Relaxed structures from a DFT study of P on Ga's site at the As core of the 90° Shockley partial in GaAs (F-43m)

They can include metastable forms and reference structures, such as a clean host or a free molecule. Learned potentials proposed many of the starting structures, and made any amorphous part.

The defect in the perfect supercell (As288Ga287P, charge +2), relaxed in r2SCAN:
576
Lattice="20.8284 -19.6372 0 20.8284 19.6372 0 0 0 16.0337" pbc="T T T"
As 20.832 -17.178 0
Ga 23.148 -16.361 -0.001
As 16.201 -13.912 -0.001
As 23.146 -13.906 -0.001
Ga 18.515 -13.091 -0.001
Ga 25.46 -13.09 0
As 11.571 -10.639 0
As 18.515 -10.637 -0.001
Ga 13.886 -9.82 0
Ga 20.828 -9.817 -0.001
Ga 27.772 -9.82 0.005
As 13.886 -7.366 0
As 20.83 -7.362 -0.001
Ga 9.258 -6.549 0
Ga 16.2 -6.547 0
Ga 23.142 -6.542 -0.001
As 9.257 -4.094 0
As 16.198 -4.093 0
As 23.137 -4.088 0
As 30.06 -4.072 0.005
As 37.045 -4.071 0.016
Ga 4.635 -3.272 0
Ga 11.572 -3.278 0
Ga 18.51 -3.272 0
Ga 25.443 -3.263 0.002
As 4.63 -0.818 0
As 11.57 -0.822 0
As 18.51 -0.816 0
As 25.449 -0.812 0
As 39.347 -0.809 0.002
Ga 0.011 0.008 -0.001
Ga 6.945 -0.003 0
Ga 13.884 -0.008 0
Ga 20.822 0.002 0
Ga 27.758 0.01 0.002
Ga 34.717 0.002 0.005
As 13.884 2.45 0.001
As 6.942 2.453 0
As 20.824 2.457 0
As 27.767 2.46 0
Ga 9.255 3.262 -0.001
Ga 16.197 3.265 0.002
Ga 23.138 3.276 0
Ga 30.082 3.272 0
Ga 37.03 3.273 0
As 9.252 5.722 0.002
As 16.2 5.725 0.003
As 23.14 5.73 0.001
As 30.085 5.725 -0.001
Ga 11.567 6.512 0.002
Ga 18.516 6.539 0
Ga 25.455 6.548 0
Ga 32.399 6.545 0
As 11.559 8.979 0.016
As 18.518 8.998 0.002
As 25.456 9.001 0
Ga 20.836 9.818 0
Ga 27.772 9.817 0
As 20.831 12.274 0.003
As 27.77 12.271 0
Ga 23.15 13.095 0.002
As 23.147 15.548 0.001
Ga 18.545 16.381 0.002
Ga 30.093 -6.507 0.05
Ga 32.366 -3.292 0.05
Ga 19.676 -16.359 2.004
As 19.674 -13.907 2.003
As 26.611 -13.912 2.005
Ga 15.044 -13.092 2.003
Ga 21.988 -13.089 2.004
As 15.044 -10.638 2.003
As 21.988 -10.634 2.003
As 28.92 -10.643 2.008
Ga 10.415 -9.82 2.004
Ga 17.358 -9.819 2.003
Ga 24.3 -9.816 2.004
As 10.414 -7.367 2.005
As 17.358 -7.365 2.003
As 24.311 -7.362 1.997
As 31.228 -7.374 2.025
Ga 12.729 -6.549 2.005
Ga 19.671 -6.544 2.004
Ga 26.623 -6.538 2.001
Ga 33.503 -6.506 2.025
As 5.787 -4.093 2.005
As 12.728 -4.094 2.004
As 19.668 -4.089 2.004
As 26.605 -4.087 2.004
As 33.562 -4.072 2.025
Ga 8.102 -3.276 2.004
Ga 15.041 -3.276 2.004
Ga 21.978 -3.268 2.004
Ga 28.905 -3.255 2.024
Ga 35.882 -3.252 2.02
As 1.159 -0.816 2.004
As 8.1 -0.821 2.004
As 15.041 -0.821 2.005
As 21.98 -0.815 2.005
As 28.922 -0.81 2.004
As 35.875 -0.807 2.008
Ga 3.476 0.001 2.004
Ga 10.414 -0.006 2.004
Ga 17.353 -0.001 2.005
Ga 24.291 0.006 2.006
Ga 31.24 -0.01 2.001
Ga 38.194 0.01 2.008
As 31.246 2.444 1.997
As 3.472 2.455 2.004
As 10.412 2.451 2.004
As 17.354 2.456 2.006
As 24.295 2.459 2.005
As 38.188 2.46 2.005
Ga 5.786 3.269 2.005
Ga 12.727 3.262 2.005
Ga 19.668 3.273 2.005
Ga 26.608 3.278 2.005
Ga 33.557 3.273 2.003
As 12.726 5.722 2.008
As 19.669 5.729 2.006
As 26.611 5.73 2.005
As 33.558 5.725 2.003
Ga 8.095 6.536 2.008
Ga 21.984 6.547 2.005
Ga 28.927 6.545 2.004
Ga 15.031 6.553 1.993
As 15.031 9.03 1.993
As 21.984 9.002 2.006
As 28.928 8.998 2.004
Ga 10.399 9.803 2.02
Ga 17.357 9.819 1.998
Ga 24.301 9.82 2.005
As 17.326 12.275 1.993
As 24.298 12.274 2.006
Ga 19.662 13.1 1.993
Ga 26.616 13.09 2.005
As 19.675 15.551 2.008
Ga 21.995 16.369 2.005
As 20.83 -17.179 4.008
Ga 23.145 -16.363 4.008
As 16.202 -13.907 4.008
As 23.142 -13.909 4.008
Ga 18.517 -13.088 4.008
Ga 25.455 -13.094 4.009
As 11.572 -10.639 4.008
As 18.516 -10.635 4.008
As 25.453 -10.638 4.008
Ga 13.887 -9.82 4.008
Ga 20.829 -9.816 4.007
Ga 27.762 -9.821 4.013
As 13.887 -7.366 4.008
As 20.833 -7.362 4.005
As 27.764 -7.365 4.011
Ga 9.257 -6.549 4.009
Ga 16.202 -6.547 4.009
Ga 23.146 -6.542 4.004
Ga 30.064 -6.534 4.027
As 9.257 -4.094 4.008
As 16.199 -4.092 4.008
As 23.137 -4.088 4.008
As 30.078 -4.084 4.013
As 37.033 -4.083 4.014
Ga 4.632 -3.274 4.008
Ga 11.571 -3.277 4.008
Ga 18.51 -3.271 4.009
Ga 25.445 -3.266 4.01
Ga 32.383 -3.255 4.027
As 4.629 -0.82 4.008
As 11.57 -0.821 4.008
As 18.51 -0.815 4.01
As 25.452 -0.814 4.008
As 32.4 -0.81 4.011
As 39.347 -0.811 4.01
Ga 0.007 0.006 4.009
Ga 6.944 -0.004 4.008
Ga 13.884 -0.005 4.008
Ga 20.823 0.003 4.009
Ga 27.762 0.01 4.011
Ga 34.714 0.012 4.013
As 6.941 2.451 4.008
As 13.883 2.453 4.009
As 20.824 2.458 4.01
As 27.768 2.46 4.008
As 34.716 2.46 4.008
Ga 9.254 3.264 4.009
Ga 16.192 3.279 4.005
Ga 23.137 3.277 4.009
Ga 30.084 3.269 4.004
Ga 37.032 3.279 4.009
As 9.253 5.722 4.01
As 16.19 5.743 4.003
As 23.139 5.731 4.01
As 30.087 5.723 4.005
Ga 11.564 6.534 4.011
Ga 18.509 6.549 4.006
Ga 25.454 6.548 4.009
Ga 32.4 6.545 4.007
As 11.566 8.994 4.013
As 18.506 9.007 4.006
As 25.454 9.002 4.01
Ga 13.872 9.819 4.01
Ga 20.825 9.822 4.006
Ga 27.771 9.816 4.009
As 13.884 12.275 3.992
As 20.811 12.277 4.003
As 27.769 12.27 4.01
Ga 16.196 13.105 4.01
Ga 23.136 13.094 4.005
As 23.143 15.547 4.009
Ga 18.523 16.376 4.011
Ga 19.675 -16.36 6.012
As 19.673 -13.907 6.013
As 26.611 -13.912 6.012
Ga 15.045 -13.089 6.012
Ga 21.986 -13.09 6.013
As 15.045 -10.636 6.013
As 21.985 -10.636 6.013
As 28.922 -10.641 6.012
Ga 10.415 -9.821 6.012
Ga 17.36 -9.817 6.012
Ga 24.295 -9.818 6.012
Ga 31.229 -9.823 6.012
As 10.415 -7.367 6.012
As 17.362 -7.364 6.013
As 24.296 -7.364 6.012
As 31.238 -7.367 6.012
Ga 12.73 -6.549 6.012
Ga 19.676 -6.544 6.012
Ga 26.601 -6.539 6.012
Ga 33.542 -6.534 6.012
As 5.785 -4.093 6.012
As 12.728 -4.094 6.012
As 19.669 -4.09 6.012
As 26.606 -4.087 6.012
As 33.559 -4.085 6.012
Ga 8.101 -3.277 6.012
Ga 15.042 -3.275 6.012
Ga 21.979 -3.27 6.012
Ga 28.912 -3.26 6.013
Ga 35.872 -3.257 6.012
As 1.159 -0.816 6.012
As 8.099 -0.822 6.012
As 15.041 -0.819 6.012
As 21.982 -0.816 6.012
As 28.923 -0.81 6.013
As 35.874 -0.809 6.013
Ga 3.475 0 6.012
Ga 10.413 -0.006 6.012
Ga 17.351 0.006 6.012
Ga 24.293 0.005 6.012
Ga 31.234 0.012 6.013
Ga 38.191 0.01 6.012
As 3.472 2.454 6.013
As 10.412 2.45 6.012
As 17.349 2.467 6.012
As 24.297 2.458 6.012
As 31.243 2.46 6.013
As 38.188 2.46 6.012
Ga 5.785 3.269 6.012
Ga 12.724 3.265 6.012
Ga 19.665 3.277 6.012
Ga 26.61 3.278 6.012
Ga 33.557 3.279 6.012
As 12.725 5.724 6.012
As 19.663 5.734 6.012
As 26.612 5.73 6.012
As 33.559 5.73 6.012
Ga 8.094 6.538 6.012
Ga 15.035 6.547 6.012
Ga 21.98 6.55 6.012
Ga 28.93 6.54 6.012
As 15.036 9.008 6.012
As 21.977 9.005 6.012
As 28.929 8.995 6.012
Ga 17.352 9.822 6.012
Ga 24.296 9.821 6.012
As 17.349 12.277 6.012
As 24.287 12.274 6.012
Ga 19.668 13.098 6.012
Ga 26.608 13.09 6.012
As 19.673 15.55 6.012
Ga 21.991 16.369 6.012
As 20.83 -17.179 8.017
Ga 23.145 -16.363 8.017
As 16.202 -13.907 8.017
As 23.142 -13.909 8.017
Ga 18.517 -13.088 8.017
Ga 25.455 -13.094 8.016
As 11.572 -10.639 8.017
As 18.517 -10.635 8.017
As 25.453 -10.638 8.016
Ga 13.887 -9.82 8.017
Ga 20.83 -9.816 8.018
Ga 27.762 -9.821 8.012
As 13.887 -7.366 8.017
As 20.833 -7.362 8.02
As 27.764 -7.365 8.014
Ga 9.257 -6.549 8.015
Ga 16.202 -6.547 8.016
Ga 23.146 -6.542 8.021
Ga 30.065 -6.534 7.997
As 9.257 -4.094 8.016
As 16.199 -4.092 8.016
As 23.137 -4.088 8.017
As 30.078 -4.084 8.012
As 37.033 -4.083 8.011
Ga 4.632 -3.274 8.017
Ga 11.571 -3.277 8.017
Ga 18.51 -3.271 8.016
Ga 25.445 -3.266 8.014
Ga 32.383 -3.255 7.997
As 4.629 -0.82 8.017
As 11.57 -0.821 8.017
As 18.51 -0.815 8.014
As 25.452 -0.814 8.017
As 32.4 -0.81 8.014
As 39.347 -0.811 8.015
Ga 0.007 0.006 8.016
Ga 6.944 -0.004 8.017
Ga 13.884 -0.005 8.016
Ga 20.823 0.003 8.015
Ga 27.762 0.01 8.014
Ga 34.714 0.012 8.012
As 6.941 2.451 8.016
As 13.883 2.453 8.016
As 20.824 2.458 8.015
As 27.768 2.46 8.017
As 34.716 2.46 8.017
Ga 9.254 3.264 8.016
Ga 16.192 3.279 8.02
Ga 23.137 3.277 8.015
Ga 30.084 3.27 8.021
Ga 37.032 3.279 8.016
As 9.253 5.722 8.015
As 16.19 5.743 8.022
As 23.139 5.731 8.015
As 30.087 5.723 8.019
Ga 11.564 6.534 8.014
Ga 18.509 6.549 8.018
Ga 25.454 6.548 8.016
Ga 32.4 6.545 8.018
As 11.566 8.994 8.011
As 18.506 9.007 8.018
As 25.454 9.002 8.015
Ga 13.872 9.819 8.015
Ga 20.825 9.822 8.018
Ga 27.771 9.816 8.015
As 13.884 12.275 8.032
As 20.811 12.277 8.022
As 27.769 12.27 8.014
Ga 16.196 13.105 8.015
Ga 23.136 13.094 8.02
As 23.143 15.547 8.016
Ga 18.523 16.376 8.014
Ga 19.676 -16.359 10.02
As 19.674 -13.907 10.021
As 26.611 -13.912 10.02
Ga 15.044 -13.092 10.021
Ga 21.988 -13.089 10.021
As 15.044 -10.638 10.021
As 21.988 -10.634 10.022
As 28.92 -10.643 10.016
Ga 10.415 -9.82 10.021
Ga 17.358 -9.819 10.021
Ga 24.3 -9.816 10.021
As 10.414 -7.367 10.02
As 17.358 -7.365 10.021
As 24.311 -7.362 10.028
As 31.228 -7.374 10
Ga 12.729 -6.549 10.02
Ga 19.671 -6.544 10.021
Ga 26.624 -6.538 10.024
Ga 33.503 -6.507 10
As 5.787 -4.093 10.02
As 12.728 -4.094 10.021
As 19.668 -4.089 10.021
As 26.605 -4.087 10.021
As 33.563 -4.073 10
Ga 8.102 -3.276 10.021
Ga 15.041 -3.276 10.02
Ga 21.978 -3.268 10.02
Ga 28.905 -3.255 10.001
Ga 35.882 -3.252 10.004
As 1.159 -0.816 10.021
As 8.1 -0.821 10.021
As 15.041 -0.821 10.02
As 21.98 -0.815 10.02
As 28.922 -0.81 10.021
As 35.875 -0.807 10.017
Ga 3.476 0.001 10.021
Ga 10.414 -0.006 10.021
Ga 17.353 -0.001 10.019
Ga 24.291 0.006 10.019
Ga 31.24 -0.01 10.024
Ga 38.194 0.01 10.017
As 31.246 2.444 10.027
As 3.472 2.455 10.021
As 10.412 2.451 10.021
As 17.354 2.456 10.018
As 24.295 2.459 10.02
As 38.188 2.46 10.02
Ga 5.786 3.269 10.02
Ga 12.727 3.262 10.02
Ga 19.668 3.273 10.02
Ga 26.608 3.278 10.02
Ga 33.557 3.273 10.021
As 12.726 5.722 10.017
As 19.669 5.729 10.018
As 26.611 5.73 10.02
As 33.558 5.725 10.022
Ga 8.095 6.536 10.017
Ga 21.984 6.547 10.02
Ga 28.927 6.545 10.021
Ga 15.031 6.553 10.031
As 15.031 9.03 10.031
As 21.984 9.002 10.018
As 28.928 8.998 10.02
Ga 10.399 9.803 10.004
Ga 17.357 9.819 10.027
Ga 24.301 9.82 10.02
As 17.326 12.275 10.031
As 24.299 12.274 10.018
Ga 19.662 13.1 10.031
Ga 26.616 13.09 10.019
As 19.675 15.551 10.017
Ga 21.995 16.369 10.02
As 20.832 -17.178 12.025
Ga 23.148 -16.361 12.025
As 16.201 -13.912 12.026
As 23.146 -13.906 12.026
Ga 18.515 -13.091 12.025
Ga 25.46 -13.09 12.025
As 11.571 -10.639 12.025
As 18.515 -10.637 12.026
As 25.46 -10.633 12.027
Ga 13.886 -9.82 12.025
Ga 20.828 -9.817 12.025
Ga 27.772 -9.82 12.019
As 13.886 -7.366 12.025
As 20.83 -7.362 12.025
As 27.794 -7.364 12.042
Ga 9.258 -6.549 12.025
Ga 16.2 -6.547 12.025
Ga 23.142 -6.541 12.025
Ga 30.093 -6.507 11.975
As 9.257 -4.094 12.025
As 16.198 -4.093 12.025
As 23.136 -4.088 12.025
As 30.06 -4.072 12.02
As 37.045 -4.071 12.009
Ga 4.635 -3.272 12.025
Ga 11.572 -3.278 12.025
Ga 18.51 -3.272 12.025
Ga 25.444 -3.263 12.023
Ga 32.366 -3.291 11.975
As 4.63 -0.818 12.025
As 11.57 -0.822 12.025
As 18.51 -0.816 12.024
As 25.449 -0.812 12.024
As 32.408 -0.838 12.042
As 39.347 -0.81 12.023
Ga 0.011 0.008 12.025
Ga 6.945 -0.003 12.025
Ga 13.884 -0.008 12.024
Ga 20.822 0.002 12.024
Ga 27.758 0.01 12.023
Ga 34.717 0.001 12.019
As 13.884 2.45 12.024
As 6.942 2.453 12.025
As 20.824 2.457 12.024
As 27.767 2.46 12.025
As 34.714 2.451 12.027
Ga 9.255 3.262 12.025
Ga 16.197 3.265 12.023
Ga 23.138 3.276 12.024
Ga 30.082 3.272 12.025
Ga 37.03 3.273 12.025
As 9.252 5.722 12.023
As 16.2 5.725 12.021
As 23.14 5.73 12.024
As 30.085 5.725 12.025
Ga 11.567 6.512 12.022
Ga 18.516 6.539 12.025
Ga 25.455 6.548 12.025
Ga 32.399 6.545 12.025
As 11.56 8.979 12.009
As 18.519 8.998 12.022
As 25.456 9.001 12.024
Ga 20.836 9.818 12.025
Ga 27.772 9.817 12.025
As 20.831 12.274 12.022
As 27.77 12.271 12.024
Ga 23.15 13.095 12.023
As 23.147 15.548 12.024
Ga 18.545 16.381 12.023
Ga 13.862 9.771 12.06
As 13.852 12.298 12.079
Ga 16.238 13.131 12.06
Ga 19.671 -16.368 14.029
As 19.67 -13.913 14.029
As 26.623 -13.898 14.029
Ga 15.043 -13.092 14.029
Ga 21.986 -13.092 14.029
As 15.043 -10.639 14.029
As 21.986 -10.637 14.029
As 28.941 -10.61 14.029
Ga 10.414 -9.82 14.029
Ga 17.357 -9.819 14.029
Ga 24.299 -9.817 14.029
As 10.414 -7.367 14.029
As 17.358 -7.365 14.029
As 24.303 -7.362 14.029
As 31.304 -7.34 14.029
Ga 12.728 -6.549 14.029
Ga 19.671 -6.544 14.029
Ga 26.61 -6.535 14.029
P 33.553 -6.542 14.029
As 33.556 -4.156 14.029
As 5.787 -4.093 14.029
As 12.728 -4.094 14.029
As 19.668 -4.089 14.029
As 26.602 -4.085 14.029
Ga 8.102 -3.276 14.029
Ga 15.041 -3.276 14.029
Ga 21.978 -3.269 14.029
Ga 28.901 -3.253 14.029
Ga 35.931 -3.291 14.029
As 1.164 -0.812 14.029
As 8.1 -0.821 14.029
As 15.041 -0.821 14.029
As 21.98 -0.815 14.029
As 28.919 -0.808 14.029
As 35.852 -0.838 14.029
Ga 3.481 0.005 14.029
Ga 10.414 -0.008 14.029
Ga 17.353 -0.001 14.029
Ga 24.29 0.006 14.029
Ga 31.232 0.001 14.029
Ga 38.186 -0.01 14.029
As 10.412 2.449 14.029
As 38.18 2.445 14.029
As 3.478 2.461 14.029
As 17.354 2.456 14.029
As 24.295 2.459 14.029
As 31.243 2.451 14.029
Ga 5.793 3.278 14.029
Ga 12.726 3.256 14.029
Ga 19.668 3.271 14.029
Ga 26.608 3.277 14.029
Ga 33.556 3.274 14.029
As 12.726 5.716 14.029
As 19.671 5.727 14.029
As 26.611 5.73 14.029
As 33.557 5.725 14.029
Ga 15.043 6.514 14.029
Ga 21.986 6.545 14.029
Ga 28.927 6.545 14.029
Ga 8.112 6.551 14.029
As 15.059 8.981 14.029
As 21.987 9.001 14.029
As 28.928 8.998 14.029
Ga 10.452 9.77 14.029
Ga 17.377 9.806 14.029
Ga 24.303 9.82 14.029
As 17.382 12.265 14.029
As 24.299 12.274 14.029
Ga 19.703 13.102 14.029
Ga 26.617 13.091 14.029
As 19.682 15.553 14.029
Ga 22.002 16.373 14.029
As 25.46 -10.633 16.032
As 27.793 -7.364 16.016
As 32.408 -0.838 16.016
As 34.714 2.452 16.032
Ga 13.862 9.772 15.997
As 13.852 12.298 15.979
Ga 16.238 13.132 15.997
